Relaxed crystal structures

ZrNbTe4 (C2/m), relaxed in r2SCAN+rVV10:
{"group": "C2/m", "cell": {"a": 15.107, "b": 3.827, "c": 6.633, "beta": 115.83}, "sites": [["Zr", "2a", 0, 0, 0], ["Nb", "2d", 0, 0.5, 0.5], ["Te", "4i", 0.1315, 0, 0.791], ["Te", "4i", 0.3665, 0, 0.6942]]}

ThTe3 (P21/m), relaxed in r2SCAN+rVV10:
{"group": "P2_1/m", "cell": {"a": 6.216, "b": 4.415, "c": 10.507, "beta": 97.71}, "sites": [["Th", "2e", 0.2852, 0.25, 0.659], ["Te", "2e", 0.7649, 0.25, 0.5633], ["Te", "2e", 0.4451, 0.25, 0.1686], ["Te", "2e", 0.8864, 0.25, 0.1563]]}

HgGa3Te2 (P3m1), relaxed in r2SCAN+rVV10:
{"group": "P3m1", "cell": {"a": 3.995, "c": 12.406}, "sites": [["Te", "1a", 0, 0, 0.134], ["Ga", "1b", "1/3", "2/3", 0.2382], ["Ga", "1b", "1/3", "2/3", 0.4372], ["Hg", "1c", "2/3", "1/3", 0.556], ["Ga", "1c", "2/3", "1/3", 0.7631], ["Te", "1b", "1/3", "2/3", 0.8681]]}

YTe5 (Cmcm), relaxed in r2SCAN+rVV10:
{"group": "Cmcm", "cell": {"a": 3.962, "b": 15.797, "c": 13.766}, "sites": [["Y", "4c", 0, 0.3228, 0.25], ["Te", "4c", 0, 0.6718, 0.25], ["Te", "8f", 0, 0.9496, 0.1508], ["Te", "8f", 0, 0.2111, 0.4358]]}

ScTe5 (Fmm2), relaxed in r2SCAN+rVV10:
{"group": "Fmm2", "cell": {"a": 4.214, "b": 12.954, "c": 15.248}, "sites": [["Sc", "4a", 0, 0, 0.15], ["Te", "4a", 0, 0, 0.4876], ["Te", "8c", 0, 0.1062, 0.75], ["Te", "8c", 0, 0.1671, 0.0183]]}

YTe5 (Fmm2), no spin, relaxed in r2SCAN+rVV10:
{"group": "Fmm2", "cell": {"a": 4.414, "b": 12.587, "c": 15.819}, "sites": [["Y", "4a", 0, 0, 0.15], ["Te", "4a", 0, 0, 0.4869], ["Te", "8c", 0, 0.1109, 0.7519], ["Te", "8c", 0, 0.1687, 0.008]]}
